Relaxed structures: CuAu(101) on SnO2(101) (rutile structure)

The metal film is strained to fit the substrate, and the learned potential PET-MAD placed it. DFT then relaxed the substrate's upper half and the film's two nearest planes, with the rest of the film rigid.

The substrate's slab alone (80 O and 40 Sn atoms), relaxed in r2SCAN+rVV10:
120
Lattice="-5.7226 4.746 0 -11.4451 -14.2379 0 0 0 29.1975" pbc="T T F"
O -10.462 -10.986 5.5
O -13.323 -10.373 5.5
O -10.462 -6.239 5.5
O -13.323 -5.627 5.5
O -7.601 -5.627 5.5
O -10.462 -1.494 5.5
O -4.739 -1.494 5.5
O -7.601 -0.881 5.5
O -1.878 -0.881 5.5
O -4.739 3.252 5.5
Sn -12.085 -11.682 6.372
Sn -14.946 -9.676 6.372
Sn -9.223 -9.676 6.372
Sn -12.085 -6.937 6.372
Sn -6.362 -6.936 6.372
Sn -9.223 -4.93 6.372
Sn -6.362 -2.191 6.372
Sn -9.223 -0.184 6.372
Sn -3.501 -0.184 6.372
Sn -6.362 2.555 6.372
O -10.933 -13.33 7.063
O -10.933 -8.584 7.063
O -13.795 -8.028 7.063
O -8.072 -8.028 7.063
O -10.933 -3.838 7.063
O -5.211 -3.838 7.063
O -8.072 -3.282 7.063
O -5.211 0.908 7.063
O -8.072 1.464 7.063
O -2.349 1.464 7.063
O -12.277 -10.946 8.25
O -15.139 -10.412 8.251
O -9.416 -10.412 8.251
O -12.277 -6.2 8.25
O -6.555 -6.2 8.25
O -9.416 -5.666 8.251
O -6.555 -1.454 8.25
O -9.416 -0.92 8.251
O -3.694 -0.92 8.251
O -6.555 3.292 8.25
Sn -13.949 -11.911 8.975
Sn -16.811 -9.447 8.975
Sn -11.088 -9.447 8.975
Sn -13.949 -7.165 8.975
Sn -8.227 -7.165 8.975
Sn -11.088 -4.701 8.975
Sn -5.366 -4.701 8.975
Sn -8.227 -2.419 8.975
Sn -2.504 -2.419 8.975
Sn -5.366 0.045 8.975
O -12.74 -8.57 9.797
O -7.017 -8.57 9.797
O -15.601 -8.041 9.797
O -9.879 -8.041 9.797
O -7.017 -3.824 9.797
O -9.879 -3.295 9.797
O -4.156 -3.295 9.797
O -7.017 0.922 9.797
O -1.295 0.922 9.797
O -4.156 1.451 9.797
O -14.044 -10.968 10.83
O -11.183 -10.388 10.83
O -14.044 -6.223 10.83
O -8.321 -6.222 10.83
O -11.183 -5.642 10.83
O -5.46 -5.642 10.83
O -8.321 -1.477 10.83
O -2.599 -1.477 10.83
O -5.46 -0.896 10.83
O -5.46 3.85 10.83
Sn -9.994 -11.819 11.648
Sn -12.855 -9.537 11.648
Sn -9.994 -7.073 11.648
Sn -12.855 -4.792 11.648
Sn -7.133 -4.792 11.648
Sn -9.994 -2.327 11.648
Sn -4.271 -2.327 11.648
Sn -7.133 -0.046 11.648
Sn -1.41 -0.046 11.648
Sn -4.271 2.419 11.648
O -11.672 -12.775 12.368
O -14.534 -8.581 12.368
O -8.811 -8.581 12.368
O -11.672 -8.029 12.368
O -8.811 -3.836 12.368
O -3.089 -3.836 12.368
O -11.672 -3.283 12.368
O -5.95 -3.283 12.368
O -3.089 0.91 12.368
O -5.95 1.463 12.368
O -10.146 -10.96 13.56
O -13.008 -10.397 13.56
O -10.146 -6.214 13.56
O -13.008 -5.651 13.56
O -7.285 -5.651 13.56
O -10.146 -1.468 13.56
O -4.424 -1.468 13.56
O -7.285 -0.905 13.56
O -1.563 -0.905 13.56
O -4.424 3.278 13.56
Sn -11.861 -12.047 14.249
Sn -14.722 -9.309 14.249
Sn -9 -9.309 14.249
Sn -11.861 -7.301 14.249
Sn -6.139 -7.301 14.249
Sn -9 -4.563 14.249
Sn -6.139 -2.556 14.249
Sn -9 0.183 14.249
Sn -3.277 0.183 14.249
Sn -6.139 2.19 14.249
O -16.347 -8.614 15.12
O -10.625 -8.614 15.12
O -13.486 -7.997 15.12
O -7.763 -7.997 15.12
O -10.625 -3.868 15.12
O -4.902 -3.868 15.12
O -7.763 -3.251 15.12
O -4.902 0.878 15.12
O -7.763 1.495 15.12
O -2.041 1.495 15.12

The strained film alone (40 Au and 40 Cu atoms), relaxed in r2SCAN+rVV10:
80
Lattice="-5.7226 4.746 0 -11.4451 -14.2379 0 0 0 29.1975" pbc="T T F"
Cu -11.26 -12.529 17.522
Au -13.754 -11.559 17.455
Au -9.176 -10.61 17.455
Cu -11.832 -9.681 17.522
Au -14.326 -8.712 17.455
Cu -7.254 -8.732 17.522
Au -9.748 -7.762 17.455
Cu -12.405 -6.834 17.522
Cu -7.827 -5.885 17.522
Au -10.32 -4.915 17.455
Au -5.742 -3.966 17.455
Cu -8.399 -3.037 17.522
Au -10.893 -2.067 17.455
Cu -3.821 -2.088 17.522
Au -6.314 -1.118 17.455
Cu -8.971 -0.189 17.522
Au -1.736 -0.169 17.455
Cu -4.393 0.76 17.522
Au -6.887 1.729 17.455
Cu -4.965 3.607 17.522
Cu -12.986 -12.889 19.614
Au -10.976 -10.993 19.642
Cu -13.558 -10.042 19.614
Au -16.126 -9.094 19.642
Cu -8.98 -9.093 19.614
Au -11.548 -8.145 19.642
Cu -14.13 -7.194 19.614
Au -6.97 -7.196 19.642
Cu -9.552 -6.245 19.614
Au -12.12 -5.298 19.642
Cu -4.974 -5.296 19.614
Au -7.542 -4.348 19.642
Cu -10.124 -3.398 19.614
Au -2.964 -3.399 19.642
Cu -5.546 -2.448 19.614
Au -8.114 -1.501 19.642
Au -3.536 -0.552 19.642
Cu -6.118 0.399 19.614
Au -4.108 2.296 19.642
Cu -6.691 3.247 19.614
Cu -10.245 -12.326 21.783
Au -12.82 -11.377 21.783
Cu -15.396 -10.428 21.783
Cu -10.818 -9.479 21.783
Au -13.393 -8.53 21.783
Au -8.815 -7.581 21.783
Cu -11.39 -6.631 21.783
Au -13.965 -5.682 21.783
Cu -6.812 -5.682 21.783
Au -9.387 -4.733 21.783
Cu -11.962 -3.784 21.783
Au -4.809 -3.784 21.783
Cu -7.384 -2.835 21.783
Au -9.959 -1.885 21.783
Cu -2.806 -1.885 21.783
Au -5.381 -0.936 21.783
Cu -7.956 0.013 21.783
Au -0.803 0.013 21.783
Cu -3.378 0.962 21.783
Au -5.953 1.911 21.783
Cu -12.046 -12.7 23.999
Au -10.044 -10.802 23.999
Cu -12.619 -9.852 23.999
Au -15.194 -8.903 23.999
Cu -8.041 -8.903 23.999
Au -10.616 -7.954 23.999
Cu -13.191 -7.005 23.999
Au -6.038 -7.005 23.999
Cu -8.613 -6.056 23.999
Au -11.188 -5.106 23.999
Au -6.61 -4.157 23.999
Cu -9.185 -3.208 23.999
Cu -4.607 -2.259 23.999
Au -7.182 -1.31 23.999
Cu -9.757 -0.36 23.999
Au -2.604 -0.36 23.999
Cu -5.179 0.589 23.999
Au -7.755 1.538 23.999
Au -3.176 2.487 23.999
Cu -5.752 3.436 23.999
